Relaxed structures from a DFT study of an adlayer of AlF on Al-terminated Al3Ti(110)

They can include metastable forms and reference structures, such as a clean host or a free molecule. Learned potentials proposed many of the starting structures, and made any amorphous part.

A slab (Al67FTi18), relaxed in rev-vdW-DF2 with the first 48 atoms held:
86
Lattice="10.842 0 0 -2.7105 12.9145 0 0 0 25" pbc="T T F"
Al 1.355 2.152 6
Al 4.066 2.152 6
Al 6.776 2.152 6
Al 9.487 2.152 6
Al -1.355 6.457 6
Al 1.355 6.457 6
Al 4.066 6.457 6
Al 6.776 6.457 6
Al -1.355 10.762 6
Al 1.355 10.762 6
Al 4.066 10.762 6
Al 6.776 10.762 6
Al 0 0 7.355
Ti 2.711 0 7.355
Al 5.421 0 7.355
Ti 8.132 0 7.355
Ti 0 4.305 7.355
Al 2.71 4.305 7.355
Ti 5.421 4.305 7.355
Al 8.132 4.305 7.355
Al 0 8.61 7.355
Ti 2.711 8.61 7.355
Al 5.421 8.61 7.355
Ti 8.131 8.61 7.355
Al 1.355 2.152 8.71
Al 4.066 2.152 8.71
Al 6.776 2.152 8.71
Al 9.487 2.152 8.71
Al -1.355 6.457 8.71
Al 1.355 6.457 8.71
Al 4.066 6.457 8.71
Al 6.776 6.457 8.71
Al -1.355 10.762 8.71
Al 1.355 10.762 8.71
Al 4.066 10.762 8.71
Al 6.776 10.762 8.71
Ti 0 0 10.066
Al 2.711 0 10.066
Ti 5.421 0 10.066
Al 8.132 0 10.066
Al 0 4.305 10.066
Ti 2.71 4.305 10.066
Al 5.421 4.305 10.066
Ti 8.132 4.305 10.066
Ti 0 8.61 10.066
Al 2.711 8.61 10.066
Ti 5.421 8.61 10.066
Al 8.131 8.61 10.066
Al 1.354 2.154 11.408
Al 4.066 2.154 11.408
Al 6.778 2.155 11.401
Al 9.486 2.156 11.404
Al -1.354 6.459 11.405
Al 1.356 6.457 11.407
Al 4.065 6.456 11.405
Al 6.777 6.457 11.407
Al -1.355 10.761 11.408
Al 1.357 10.761 11.409
Al 4.067 10.758 11.403
Al 6.775 10.76 11.4
Ti 2.712 0 12.79
Ti 8.133 0 12.805
Ti 0.004 4.311 12.782
Ti 5.42 4.31 12.784
Ti 2.709 8.603 12.782
Ti 8.134 8.605 12.784
Al 0.022 0.002 12.913
Al 5.402 -0.001 12.912
Al 2.712 4.309 12.967
Al 8.132 4.315 12.962
Al 0 8.605 12.967
Al 5.422 8.599 12.962
Al 6.733 2.209 14.037
Al 9.536 2.215 14.039
Al 4.019 10.702 14.038
Al 6.823 10.703 14.035
Al 1.369 2.149 14.064
Al 4.055 2.146 14.062
Al -1.356 6.457 14.06
Al 1.356 6.457 14.062
Al 4.069 6.457 14.061
Al 6.777 6.457 14.061
Al -1.342 10.769 14.063
Al 1.344 10.766 14.064
Al 5.435 12.912 15.34
F 5.448 12.911 17.008

A slab (Al67FTi18), relaxed in rev-vdW-DF2 with the first 48 atoms held:
86
Lattice="10.842 0 0 -2.7105 12.9145 0 0 0 25" pbc="T T F"
Al 1.355 2.152 6
Al 4.066 2.152 6
Al 6.776 2.152 6
Al 9.487 2.152 6
Al -1.355 6.457 6
Al 1.355 6.457 6
Al 4.066 6.457 6
Al 6.776 6.457 6
Al -1.355 10.762 6
Al 1.355 10.762 6
Al 4.066 10.762 6
Al 6.776 10.762 6
Al 0 0 7.355
Ti 2.711 0 7.355
Al 5.421 0 7.355
Ti 8.132 0 7.355
Ti 0 4.305 7.355
Al 2.71 4.305 7.355
Ti 5.421 4.305 7.355
Al 8.132 4.305 7.355
Al 0 8.61 7.355
Ti 2.711 8.61 7.355
Al 5.421 8.61 7.355
Ti 8.131 8.61 7.355
Al 1.355 2.152 8.71
Al 4.066 2.152 8.71
Al 6.776 2.152 8.71
Al 9.487 2.152 8.71
Al -1.355 6.457 8.71
Al 1.355 6.457 8.71
Al 4.066 6.457 8.71
Al 6.776 6.457 8.71
Al -1.355 10.762 8.71
Al 1.355 10.762 8.71
Al 4.066 10.762 8.71
Al 6.776 10.762 8.71
Ti 0 0 10.066
Al 2.711 0 10.066
Ti 5.421 0 10.066
Al 8.132 0 10.066
Al 0 4.305 10.066
Ti 2.71 4.305 10.066
Al 5.421 4.305 10.066
Ti 8.132 4.305 10.066
Ti 0 8.61 10.066
Al 2.711 8.61 10.066
Ti 5.421 8.61 10.066
Al 8.131 8.61 10.066
Al 1.354 2.15 11.4
Al 9.488 2.149 11.404
Al 4.066 2.151 11.408
Al 6.778 2.151 11.409
Al -1.354 6.46 11.401
Al 1.355 6.461 11.403
Al 4.065 6.459 11.409
Al 6.777 6.458 11.408
Al -1.355 10.762 11.407
Al 1.356 10.763 11.405
Al 4.066 10.762 11.407
Al 6.775 10.761 11.405
Ti 0 4.305 12.805
Ti 5.421 4.305 12.79
Ti 2.714 8.616 12.782
Ti 8.13 8.614 12.784
Ti 0.002 12.91 12.783
Ti 5.419 12.908 12.782
Al 2.732 4.306 12.913
Al 8.111 4.303 12.913
Al 0 8.62 12.962
Al 5.422 8.614 12.967
Al 2.71 12.91 12.967
Al 8.132 12.904 12.962
Al 1.401 2.093 14.035
Al 9.44 2.092 14.039
Al 1.404 6.52 14.038
Al 9.443 6.513 14.037
Al 4.079 2.159 14.062
Al 6.765 2.156 14.065
Al 4.079 6.454 14.064
Al 6.765 6.451 14.063
Al -1.355 10.762 14.061
Al 1.354 10.762 14.06
Al 4.066 10.762 14.062
Al 6.779 10.762 14.061
Al 0.013 4.303 15.34
F 0.027 4.302 17.008

A slab (Al69F3Ti18), relaxed in rev-vdW-DF2 with the first 48 atoms held:
90
Lattice="10.842 0 0 -2.7105 12.9145 0 0 0 25" pbc="T T F"
Al 1.355 2.152 6
Al 4.066 2.152 6
Al 6.776 2.152 6
Al 9.487 2.152 6
Al -1.355 6.457 6
Al 1.355 6.457 6
Al 4.066 6.457 6
Al 6.776 6.457 6
Al -1.355 10.762 6
Al 1.355 10.762 6
Al 4.066 10.762 6
Al 6.776 10.762 6
Al 0 0 7.355
Ti 2.711 0 7.355
Al 5.421 0 7.355
Ti 8.132 0 7.355
Ti 0 4.305 7.355
Al 2.71 4.305 7.355
Ti 5.421 4.305 7.355
Al 8.132 4.305 7.355
Al 0 8.61 7.355
Ti 2.711 8.61 7.355
Al 5.421 8.61 7.355
Ti 8.131 8.61 7.355
Al 1.355 2.152 8.71
Al 4.066 2.152 8.71
Al 6.776 2.152 8.71
Al 9.487 2.152 8.71
Al -1.355 6.457 8.71
Al 1.355 6.457 8.71
Al 4.066 6.457 8.71
Al 6.776 6.457 8.71
Al -1.355 10.762 8.71
Al 1.355 10.762 8.71
Al 4.066 10.762 8.71
Al 6.776 10.762 8.71
Ti 0 0 10.066
Al 2.711 0 10.066
Ti 5.421 0 10.066
Al 8.132 0 10.066
Al 0 4.305 10.066
Ti 2.71 4.305 10.066
Al 5.421 4.305 10.066
Ti 8.132 4.305 10.066
Ti 0 8.61 10.066
Al 2.711 8.61 10.066
Ti 5.421 8.61 10.066
Al 8.131 8.61 10.066
Al 1.351 2.148 11.413
Al 4.064 2.154 11.411
Al 6.776 2.156 11.405
Al 9.484 2.152 11.412
Al -1.348 6.459 11.401
Al 1.358 6.461 11.409
Al 4.07 6.458 11.393
Al 6.788 6.451 11.414
Al -1.348 10.76 11.405
Al 1.358 10.76 11.406
Al 4.069 10.762 11.393
Al 6.788 10.768 11.414
Al 5.461 8.61 12.706
Ti 2.705 0.001 12.787
Ti 8.133 0.009 12.776
Ti -0.004 4.303 12.786
Ti 5.422 4.298 12.777
Ti 8.155 8.608 12.779
Al 5.418 0.053 12.943
Al 2.705 4.249 12.95
Al 0.005 8.61 12.886
Ti 2.723 8.611 12.921
Al -0.003 0.011 12.991
Al 8.132 4.298 12.981
Al 1.324 6.37 14.036
Al 4.086 6.361 14.031
Al -1.352 6.452 14.04
Al -1.355 10.766 14.04
Al 1.322 10.85 14.036
Al 4.086 10.859 14.03
Al 1.349 2.149 14.077
Al 4.059 2.15 14.075
Al 6.779 2.161 14.068
Al 9.49 2.152 14.071
Al 6.715 6.448 14.096
Al 6.716 10.774 14.099
Al 5.146 8.611 15.409
Al 7.781 8.611 15.486
Al 2.143 8.61 15.551
F 3.676 8.607 16.573
F 0.986 8.632 16.753
F 8.58 8.607 16.954

A slab (Al69F3Ti18), relaxed in rev-vdW-DF2 with the first 48 atoms held:
90
Lattice="10.842 0 0 -2.7105 12.9145 0 0 0 25" pbc="T T F"
Al 1.355 2.152 6
Al 4.066 2.152 6
Al 6.776 2.152 6
Al 9.487 2.152 6
Al -1.355 6.457 6
Al 1.355 6.457 6
Al 4.066 6.457 6
Al 6.776 6.457 6
Al -1.355 10.762 6
Al 1.355 10.762 6
Al 4.066 10.762 6
Al 6.776 10.762 6
Al 0 0 7.355
Ti 2.711 0 7.355
Al 5.421 0 7.355
Ti 8.132 0 7.355
Ti 0 4.305 7.355
Al 2.71 4.305 7.355
Ti 5.421 4.305 7.355
Al 8.132 4.305 7.355
Al 0 8.61 7.355
Ti 2.711 8.61 7.355
Al 5.421 8.61 7.355
Ti 8.131 8.61 7.355
Al 1.355 2.152 8.71
Al 4.066 2.152 8.71
Al 6.776 2.152 8.71
Al 9.487 2.152 8.71
Al -1.355 6.457 8.71
Al 1.355 6.457 8.71
Al 4.066 6.457 8.71
Al 6.776 6.457 8.71
Al -1.355 10.762 8.71
Al 1.355 10.762 8.71
Al 4.066 10.762 8.71
Al 6.776 10.762 8.71
Ti 0 0 10.066
Al 2.711 0 10.066
Ti 5.421 0 10.066
Al 8.132 0 10.066
Al 0 4.305 10.066
Ti 2.71 4.305 10.066
Al 5.421 4.305 10.066
Ti 8.132 4.305 10.066
Ti 0 8.61 10.066
Al 2.711 8.61 10.066
Ti 5.421 8.61 10.066
Al 8.131 8.61 10.066
Al 1.349 2.151 11.415
Al 4.062 2.152 11.414
Al 6.773 2.153 11.407
Al 9.481 2.155 11.414
Al 6.794 6.447 11.409
Al -1.345 6.46 11.394
Al 4.076 6.453 11.381
Al -1.348 10.761 11.382
Al 1.358 10.767 11.423
Al 4.074 10.755 11.385
Al 6.791 10.772 11.411
Al 1.362 6.467 11.454
Al 5.475 8.61 12.704
Ti 8.123 0.003 12.777
Ti -0.003 4.308 12.796
Ti 5.423 4.293 12.776
Ti 2.748 8.617 12.822
Ti 8.159 8.607 12.772
Ti -0.017 12.902 12.796
Al 0.021 8.646 12.878
Al 5.405 0.024 12.981
Al 10.824 0.026 12.978
Al 2.704 4.263 12.968
Al 8.135 4.295 12.984
Al 4.094 6.369 14.013
Al -1.342 6.461 14.032
Al -1.4 10.786 13.995
Al 4.066 10.799 14.008
Al 1.349 2.146 14.077
Al 4.053 2.144 14.076
Al 9.485 2.149 14.075
Al 6.774 2.156 14.068
Al 1.331 6.389 14.13
Al 6.724 6.44 14.088
Al 6.699 10.775 14.093
Al 1.272 10.853 14.165
Al 2.276 8.646 15.395
Al 5.18 8.583 15.434
Al 7.834 8.61 15.468
F 1.335 10.035 16.009
F 3.587 8.526 16.621
F 8.717 8.615 16.897

A slab (Al69F3Ti18), relaxed in rev-vdW-DF2 with the first 48 atoms held:
90
Lattice="10.842 0 0 -2.7105 12.9145 0 0 0 25" pbc="T T F"
Al 1.355 2.152 6
Al 4.066 2.152 6
Al 6.776 2.152 6
Al 9.487 2.152 6
Al -1.355 6.457 6
Al 1.355 6.457 6
Al 4.066 6.457 6
Al 6.776 6.457 6
Al -1.355 10.762 6
Al 1.355 10.762 6
Al 4.066 10.762 6
Al 6.776 10.762 6
Al 0 0 7.355
Ti 2.711 0 7.355
Al 5.421 0 7.355
Ti 8.132 0 7.355
Ti 0 4.305 7.355
Al 2.71 4.305 7.355
Ti 5.421 4.305 7.355
Al 8.132 4.305 7.355
Al 0 8.61 7.355
Ti 2.711 8.61 7.355
Al 5.421 8.61 7.355
Ti 8.131 8.61 7.355
Al 1.355 2.152 8.71
Al 4.066 2.152 8.71
Al 6.776 2.152 8.71
Al 9.487 2.152 8.71
Al -1.355 6.457 8.71
Al 1.355 6.457 8.71
Al 4.066 6.457 8.71
Al 6.776 6.457 8.71
Al -1.355 10.762 8.71
Al 1.355 10.762 8.71
Al 4.066 10.762 8.71
Al 6.776 10.762 8.71
Ti 0 0 10.066
Al 2.711 0 10.066
Ti 5.421 0 10.066
Al 8.132 0 10.066
Al 0 4.305 10.066
Ti 2.71 4.305 10.066
Al 5.421 4.305 10.066
Ti 8.132 4.305 10.066
Ti 0 8.61 10.066
Al 2.711 8.61 10.066
Ti 5.421 8.61 10.066
Al 8.131 8.61 10.066
Al 6.776 2.15 11.402
Al 1.357 2.152 11.417
Al 4.068 2.15 11.405
Al 9.484 2.155 11.416
Al -1.349 6.464 11.405
Al 1.359 6.461 11.402
Al 4.067 6.456 11.392
Al 6.778 6.461 11.444
Al -1.346 10.756 11.408
Al 1.361 10.757 11.401
Al 4.065 10.763 11.39
Al 6.783 10.763 11.44
Al 5.445 8.632 12.69
Ti 8.142 0.004 12.778
Ti 0.004 4.309 12.793
Ti 5.425 4.302 12.809
Ti 8.151 8.617 12.772
Ti 0.001 12.909 12.789
Al 2.698 4.275 12.914
Al 8.155 4.296 12.936
Al -0.006 8.614 12.924
Ti 2.715 8.618 12.859
Al 0.001 0.009 13.002
Al 5.426 0.028 12.959
Al 4.022 2.104 14.048
Al 6.833 2.095 14.045
Al 1.325 6.397 14.031
Al 4.098 6.474 14.023
Al 1.33 10.827 14.034
Al 4.123 10.821 14.037
Al 1.351 2.157 14.079
Al 9.51 2.157 14.075
Al -1.351 6.46 14.059
Al -1.364 10.759 14.061
Al 6.803 6.578 14.156
Al 6.768 10.727 14.168
Al 5.468 4.313 15.348
Al 5.44 8.613 15.379
Al 2.391 8.625 15.526
F 3.92 8.68 16.532
F 1.233 8.581 16.735
F 5.462 4.261 17.014

A slab (Al72F6Ti18), relaxed in rev-vdW-DF2 with the first 48 atoms held:
96
Lattice="10.842 0 0 -2.7105 12.9145 0 0 0 25" pbc="T T F"
Al 1.355 2.152 6
Al 4.066 2.152 6
Al 6.776 2.152 6
Al 9.487 2.152 6
Al -1.355 6.457 6
Al 1.355 6.457 6
Al 4.066 6.457 6
Al 6.776 6.457 6
Al -1.355 10.762 6
Al 1.355 10.762 6
Al 4.066 10.762 6
Al 6.776 10.762 6
Al 0 0 7.355
Ti 2.711 0 7.355
Al 5.421 0 7.355
Ti 8.132 0 7.355
Ti 0 4.305 7.355
Al 2.71 4.305 7.355
Ti 5.421 4.305 7.355
Al 8.132 4.305 7.355
Al 0 8.61 7.355
Ti 2.711 8.61 7.355
Al 5.421 8.61 7.355
Ti 8.131 8.61 7.355
Al 1.355 2.152 8.71
Al 4.066 2.152 8.71
Al 6.776 2.152 8.71
Al 9.487 2.152 8.71
Al -1.355 6.457 8.71
Al 1.355 6.457 8.71
Al 4.066 6.457 8.71
Al 6.776 6.457 8.71
Al -1.355 10.762 8.71
Al 1.355 10.762 8.71
Al 4.066 10.762 8.71
Al 6.776 10.762 8.71
Ti 0 0 10.066
Al 2.711 0 10.066
Ti 5.421 0 10.066
Al 8.132 0 10.066
Al 0 4.305 10.066
Ti 2.71 4.305 10.066
Al 5.421 4.305 10.066
Ti 8.132 4.305 10.066
Ti 0 8.61 10.066
Al 2.711 8.61 10.066
Ti 5.421 8.61 10.066
Al 8.131 8.61 10.066
Al 1.365 6.454 11.31
Al 4.082 2.139 11.391
Al 1.35 2.154 11.426
Al 6.778 2.156 11.399
Al 9.478 2.16 11.413
Al 4.074 6.453 11.425
Al 6.788 6.452 11.407
Al -1.356 10.769 11.396
Al 1.353 10.758 11.446
Al 4.061 10.765 11.389
Al 6.781 10.765 11.415
Al -1.343 6.463 11.494
Al 2.749 4.213 12.725
Al 5.44 8.626 12.725
Ti 2.7 0.013 12.8
Ti 8.129 0.01 12.787
Ti 0.047 4.287 12.795
Ti 5.43 4.298 12.79
Ti 8.117 8.622 12.761
Ti 2.699 8.618 12.867
Al -0.044 8.653 12.862
Al 5.418 0.038 12.965
Al 10.831 0.002 13.001
Al 8.169 4.341 12.985
Al 1.303 6.473 13.836
Al 6.803 2.166 14.044
Al -1.367 10.773 14.04
Al 4.082 10.861 14.036
Al 1.343 2.134 14.133
Al 4.014 2.113 14.067
Al 9.479 2.151 14.07
Al 3.976 6.406 14.099
Al 6.689 6.447 14.081
Al 6.714 10.779 14.098
Al 1.302 10.87 14.129
Al 9.467 6.453 14.279
Al 4.839 4.29 15.502
Al 2.143 4.449 15.494
Al 2.088 8.618 15.475
Al 5.107 8.618 15.48
Al 7.789 8.592 15.458
F 3.513 8.702 16.598
F 0.983 5.227 16.719
Al -0.327 6.564 16.683
F 0.939 7.947 16.698
F 8.788 8.717 16.822
F 5.725 4.241 16.924
F -0.904 6.413 18.229

A slab (Al72F6Ti18), relaxed in rev-vdW-DF2 with the first 48 atoms held:
96
Lattice="10.842 0 0 -2.7105 12.9145 0 0 0 25" pbc="T T F"
Al 1.355 2.152 6
Al 4.066 2.152 6
Al 6.776 2.152 6
Al 9.487 2.152 6
Al -1.355 6.457 6
Al 1.355 6.457 6
Al 4.066 6.457 6
Al 6.776 6.457 6
Al -1.355 10.762 6
Al 1.355 10.762 6
Al 4.066 10.762 6
Al 6.776 10.762 6
Al 0 0 7.355
Ti 2.711 0 7.355
Al 5.421 0 7.355
Ti 8.132 0 7.355
Ti 0 4.305 7.355
Al 2.71 4.305 7.355
Ti 5.421 4.305 7.355
Al 8.132 4.305 7.355
Al 0 8.61 7.355
Ti 2.711 8.61 7.355
Al 5.421 8.61 7.355
Ti 8.131 8.61 7.355
Al 1.355 2.152 8.71
Al 4.066 2.152 8.71
Al 6.776 2.152 8.71
Al 9.487 2.152 8.71
Al -1.355 6.457 8.71
Al 1.355 6.457 8.71
Al 4.066 6.457 8.71
Al 6.776 6.457 8.71
Al -1.355 10.762 8.71
Al 1.355 10.762 8.71
Al 4.066 10.762 8.71
Al 6.776 10.762 8.71
Ti 0 0 10.066
Al 2.711 0 10.066
Ti 5.421 0 10.066
Al 8.132 0 10.066
Al 0 4.305 10.066
Ti 2.71 4.305 10.066
Al 5.421 4.305 10.066
Ti 8.132 4.305 10.066
Ti 0 8.61 10.066
Al 2.711 8.61 10.066
Ti 5.421 8.61 10.066
Al 8.131 8.61 10.066
Al -1.348 6.463 11.331
Al 1.335 2.134 11.412
Al 6.77 2.149 11.408
Al 9.477 2.146 11.418
Al 4.059 2.157 11.414
Al 6.789 6.449 11.417
Al 4.062 6.463 11.415
Al -1.341 10.757 11.416
Al 1.368 10.764 11.397
Al 4.072 10.759 11.403
Al 6.797 10.771 11.421
Al 1.345 6.475 11.462
Ti -0.045 4.3 12.71
Ti 8.18 8.59 12.735
Ti 8.142 0.006 12.801
Al 2.655 4.236 12.78
Ti 5.392 4.292 12.815
Ti 2.728 8.62 12.825
Al 5.476 8.63 12.752
Ti 0.005 12.905 12.796
Al 8.092 4.259 12.922
Al 0.023 8.627 12.852
Al 0.007 0.006 13.037
Al 5.436 0.011 12.951
Al -1.343 6.401 13.894
Al 1.331 10.827 14.03
Al 4.119 10.828 14.046
Al 1.42 2.133 14.141
Al 4.077 2.102 14.081
Al 6.785 2.147 14.085
Al 9.482 2.141 14.076
Al 4.078 6.441 14.05
Al 6.733 6.428 14.102
Al -1.349 10.764 14.069
Al 6.763 10.755 14.13
Al 1.351 6.441 14.243
Al 0.243 4.306 15.361
Al 8.095 8.479 15.429
Al 5.454 8.592 15.5
Al 2.407 8.652 15.451
Al 2.914 4.264 15.597
F 3.864 8.645 16.563
F -0.662 5.196 16.653
Al 0.134 7.002 16.74
F -1.488 7.908 16.677
F 1.136 8.686 16.692
F 3.938 4.306 16.929
F 0.53 6.781 18.34

A slab (Al72F6Ti18), relaxed in rev-vdW-DF2 with the first 48 atoms held:
96
Lattice="10.842 0 0 -2.7105 12.9145 0 0 0 25" pbc="T T F"
Al 1.355 2.152 6
Al 4.066 2.152 6
Al 6.776 2.152 6
Al 9.487 2.152 6
Al -1.355 6.457 6
Al 1.355 6.457 6
Al 4.066 6.457 6
Al 6.776 6.457 6
Al -1.355 10.762 6
Al 1.355 10.762 6
Al 4.066 10.762 6
Al 6.776 10.762 6
Al 0 0 7.355
Ti 2.711 0 7.355
Al 5.421 0 7.355
Ti 8.132 0 7.355
Ti 0 4.305 7.355
Al 2.71 4.305 7.355
Ti 5.421 4.305 7.355
Al 8.132 4.305 7.355
Al 0 8.61 7.355
Ti 2.711 8.61 7.355
Al 5.421 8.61 7.355
Ti 8.131 8.61 7.355
Al 1.355 2.152 8.71
Al 4.066 2.152 8.71
Al 6.776 2.152 8.71
Al 9.487 2.152 8.71
Al -1.355 6.457 8.71
Al 1.355 6.457 8.71
Al 4.066 6.457 8.71
Al 6.776 6.457 8.71
Al -1.355 10.762 8.71
Al 1.355 10.762 8.71
Al 4.066 10.762 8.71
Al 6.776 10.762 8.71
Ti 0 0 10.066
Al 2.711 0 10.066
Ti 5.421 0 10.066
Al 8.132 0 10.066
Al 0 4.305 10.066
Ti 2.71 4.305 10.066
Al 5.421 4.305 10.066
Ti 8.132 4.305 10.066
Ti 0 8.61 10.066
Al 2.711 8.61 10.066
Ti 5.421 8.61 10.066
Al 8.131 8.61 10.066
Al 1.364 6.453 11.306
Al 4.08 2.141 11.391
Al 1.35 2.154 11.429
Al 6.777 2.154 11.399
Al 9.477 2.159 11.413
Al 6.786 6.449 11.41
Al 4.071 6.453 11.424
Al -1.356 10.77 11.397
Al 1.353 10.76 11.436
Al 4.061 10.764 11.392
Al 6.782 10.767 11.421
Al -1.344 6.463 11.488
Al 2.741 4.214 12.742
Al 5.441 8.623 12.735
Ti 8.122 8.619 12.738
Ti 2.701 0.013 12.801
Ti 8.13 0.008 12.79
Ti 0.044 4.288 12.792
Ti 5.42 4.296 12.797
Ti 2.689 8.62 12.852
Al -0.047 8.657 12.858
Al 5.421 0.034 12.963
Al 10.831 0.004 13.008
Al 8.16 4.326 12.973
Al 1.291 6.489 13.832
Al 6.801 2.163 14.046
Al -1.364 10.777 14.039
Al 4.093 10.852 14.04
Al 1.345 2.144 14.142
Al 4.02 2.103 14.062
Al 9.479 2.149 14.071
Al 3.979 6.422 14.092
Al 6.695 6.438 14.092
Al 6.729 10.763 14.116
Al 1.307 10.862 14.111
Al 9.474 6.402 14.251
Al 7.911 8.547 15.423
Al 4.748 4.291 15.512
Al 2.056 4.496 15.532
Al 2.167 8.614 15.466
Al 5.221 8.608 15.491
F 3.593 8.688 16.587
F 0.937 5.378 16.671
Al -0.437 6.792 16.693
F 0.952 8.056 16.681
F 9.063 8.453 16.744
F 5.652 4.246 16.923
F -0.862 6.461 18.264

A slab (Al75F9Ti18), relaxed in rev-vdW-DF2 with the first 48 atoms held:
102
Lattice="10.842 0 0 -2.7105 12.9145 0 0 0 25" pbc="T T F"
Al 1.355 2.152 6
Al 4.066 2.152 6
Al 6.776 2.152 6
Al 9.487 2.152 6
Al -1.355 6.457 6
Al 1.355 6.457 6
Al 4.066 6.457 6
Al 6.776 6.457 6
Al -1.355 10.762 6
Al 1.355 10.762 6
Al 4.066 10.762 6
Al 6.776 10.762 6
Al 0 0 7.355
Ti 2.711 0 7.355
Al 5.421 0 7.355
Ti 8.132 0 7.355
Ti 0 4.305 7.355
Al 2.71 4.305 7.355
Ti 5.421 4.305 7.355
Al 8.132 4.305 7.355
Al 0 8.61 7.355
Ti 2.711 8.61 7.355
Al 5.421 8.61 7.355
Ti 8.131 8.61 7.355
Al 1.355 2.152 8.71
Al 4.066 2.152 8.71
Al 6.776 2.152 8.71
Al 9.487 2.152 8.71
Al -1.355 6.457 8.71
Al 1.355 6.457 8.71
Al 4.066 6.457 8.71
Al 6.776 6.457 8.71
Al -1.355 10.762 8.71
Al 1.355 10.762 8.71
Al 4.066 10.762 8.71
Al 6.776 10.762 8.71
Ti 0 0 10.066
Al 2.711 0 10.066
Ti 5.421 0 10.066
Al 8.132 0 10.066
Al 0 4.305 10.066
Ti 2.71 4.305 10.066
Al 5.421 4.305 10.066
Ti 8.132 4.305 10.066
Ti 0 8.61 10.066
Al 2.711 8.61 10.066
Ti 5.421 8.61 10.066
Al 8.131 8.61 10.066
Al 1.36 2.143 11.363
Al 4.069 2.156 11.387
Al 6.79 2.154 11.39
Al 1.359 6.466 11.37
Al 4.07 6.461 11.39
Al 6.784 6.461 11.387
Al 1.35 10.751 11.428
Al 4.072 10.758 11.376
Al 6.777 10.765 11.377
Al 9.489 2.148 11.459
Al 9.486 6.453 11.451
Al -1.366 10.775 11.461
Al 5.422 0.066 12.733
Al 5.432 8.592 12.731
Ti 8.093 -0.001 12.775
Ti 0.048 4.301 12.776
Ti 5.454 4.31 12.769
Al -0.046 8.545 12.849
Ti 8.087 8.6 12.765
Ti 2.709 0.038 12.889
Al 10.806 0.03 12.863
Al 2.759 4.309 12.863
Ti 2.721 8.586 12.924
Al 8.177 4.304 12.973
Al 1.394 2.193 13.954
Al 1.391 6.398 13.964
Al 6.76 6.396 14.046
Al 3.953 10.802 13.992
Al 6.663 10.866 14.031
Al 6.752 2.239 14.064
Al 4.116 2.276 14.053
Al 4.125 6.338 14.06
Al 1.237 10.766 14.074
Al -1.477 10.579 14.161
Al 9.485 2.14 14.254
Al -1.351 6.456 14.254
Al 0.027 4.295 15.329
Al 7.324 8.662 15.393
Al 4.632 12.91 15.411
Al 4.7 8.645 15.472
Al 1.695 8.669 15.527
Al -1.011 12.769 15.488
Al 2 12.901 15.504
F 3.145 0.002 16.61
F 3.156 8.634 16.625
F 0.465 0.31 16.747
Al 9.825 1.412 16.744
Al -1.049 7.175 16.75
F 8.498 0.113 16.821
F 0.447 8.276 16.785
F 8.457 8.459 16.821
F 0.647 4.277 16.883
F 9.769 2.035 18.278
F -1.111 6.537 18.277

A slab (Al75F9Ti18), relaxed in rev-vdW-DF2 with the first 48 atoms held:
102
Lattice="10.842 0 0 -2.7105 12.9145 0 0 0 25" pbc="T T F"
Al 1.355 2.152 6
Al 4.066 2.152 6
Al 6.776 2.152 6
Al 9.487 2.152 6
Al -1.355 6.457 6
Al 1.355 6.457 6
Al 4.066 6.457 6
Al 6.776 6.457 6
Al -1.355 10.762 6
Al 1.355 10.762 6
Al 4.066 10.762 6
Al 6.776 10.762 6
Al 0 0 7.355
Ti 2.711 0 7.355
Al 5.421 0 7.355
Ti 8.132 0 7.355
Ti 0 4.305 7.355
Al 2.71 4.305 7.355
Ti 5.421 4.305 7.355
Al 8.132 4.305 7.355
Al 0 8.61 7.355
Ti 2.711 8.61 7.355
Al 5.421 8.61 7.355
Ti 8.131 8.61 7.355
Al 1.355 2.152 8.71
Al 4.066 2.152 8.71
Al 6.776 2.152 8.71
Al 9.487 2.152 8.71
Al -1.355 6.457 8.71
Al 1.355 6.457 8.71
Al 4.066 6.457 8.71
Al 6.776 6.457 8.71
Al -1.355 10.762 8.71
Al 1.355 10.762 8.71
Al 4.066 10.762 8.71
Al 6.776 10.762 8.71
Ti 0 0 10.066
Al 2.711 0 10.066
Ti 5.421 0 10.066
Al 8.132 0 10.066
Al 0 4.305 10.066
Ti 2.71 4.305 10.066
Al 5.421 4.305 10.066
Ti 8.132 4.305 10.066
Ti 0 8.61 10.066
Al 2.711 8.61 10.066
Ti 5.421 8.61 10.066
Al 8.131 8.61 10.066
Al 1.35 2.139 11.427
Al 4.06 2.149 11.395
Al 9.482 2.15 11.42
Al 6.778 2.154 11.408
Al -1.356 6.468 11.448
Al 1.36 6.457 11.392
Al 4.064 6.46 11.399
Al 6.773 6.467 11.402
Al 1.347 10.742 11.431
Al -1.367 10.768 11.387
Al 4.076 10.763 11.397
Al 6.783 10.777 11.427
Al 5.415 0.019 12.742
Al 8.142 4.305 12.704
Ti 8.104 0.012 12.78
Ti -0.008 4.295 12.779
Ti 5.434 4.306 12.802
Al -0.025 8.539 12.839
Al 5.439 8.621 12.751
Ti 8.113 8.61 12.798
Ti 2.681 -0.001 12.889
Al 10.807 0.008 12.852
Al 2.708 4.292 12.932
Ti 2.71 8.58 12.904
Al 1.334 6.34 14.034
Al -1.402 10.623 14.015
Al 4.008 10.808 14.04
Al 4.055 2.244 14.05
Al 6.715 2.226 14.102
Al 9.435 2.172 14.11
Al 1.289 2.277 14.097
Al 4.091 6.362 14.056
Al 6.75 6.427 14.068
Al 1.307 10.77 14.081
Al 6.729 10.883 14.188
Al 9.48 6.405 14.255
Al 7.485 0.054 15.432
Al 8.022 4.288 15.351
Al 7.496 8.672 15.443
Al 1.856 0.038 15.455
Al 4.854 0.003 15.523
Al 1.814 8.629 15.498
Al 4.826 8.608 15.504
F 3.259 0.065 16.62
F 3.236 8.604 16.627
Al -0.897 7.139 16.692
F 0.515 8.353 16.724
Al 7.254 11.588 16.679
F -2.144 12.736 16.716
F 8.582 8.36 16.895
F 5.885 12.8 16.885
F 7.815 4.333 17.013
F -0.658 6.354 18.131
F 7.355 10.818 18.15
